Relaxed crystal structures

LuNi3Sn2 (P-62m), relaxed in r2SCAN:
{"group": "P-62m", "cell": {"a": 9.126, "c": 4.205}, "sites": [["Lu", "1b", 0, 0, 0.5], ["Lu", "2c", "1/3", "2/3", 0], ["Sn", "3f", 0.2538, 0, 0], ["Ni", "3f", 0.7018, 0, 0], ["Sn", "3g", 0.5258, 0, 0.5], ["Ni", "6k", 0.3718, 0.1687, 0.5]]}

CaNi3Sn2 (P-62m), relaxed in r2SCAN:
{"group": "P-62m", "cell": {"a": 9.305, "c": 4.22}, "sites": [["Ca", "1b", 0, 0, 0.5], ["Ca", "2c", "1/3", "2/3", 0], ["Sn", "3f", 0.2575, 0, 0], ["Ni", "3f", 0.7091, 0, 0], ["Sn", "3g", 0.5352, 0, 0.5], ["Ni", "6k", 0.3732, 0.1628, 0.5]]}

LuNi2Sn2 (P21/m), relaxed in r2SCAN:
{"group": "P2_1/m", "cell": {"a": 4.383, "b": 4.259, "c": 10.031, "beta": 94.11}, "sites": [["Lu", "2e", 0.2324, 0.25, 0.2351], ["Ni", "2e", 0.2763, 0.25, 0.6337], ["Ni", "2e", 0.8206, 0.25, 0.9985], ["Sn", "2e", 0.2958, 0.25, 0.8778], ["Sn", "2e", 0.7536, 0.25, 0.5032]]}

CaNi2Sn2 (P4/nmm), relaxed in r2SCAN:
{"group": "P4/nmm", "origin": 2, "cell": {"a": 4.383, "c": 10.247}, "sites": [["Ca", "2c", 0.25, 0.25, 0.2409], ["Ni", "2a", 0.75, 0.25, 0], ["Sn", "2c", 0.25, 0.25, 0.8772], ["Sn", "2b", 0.75, 0.25, 0.5], ["Ni", "2c", 0.25, 0.25, 0.6312]]}
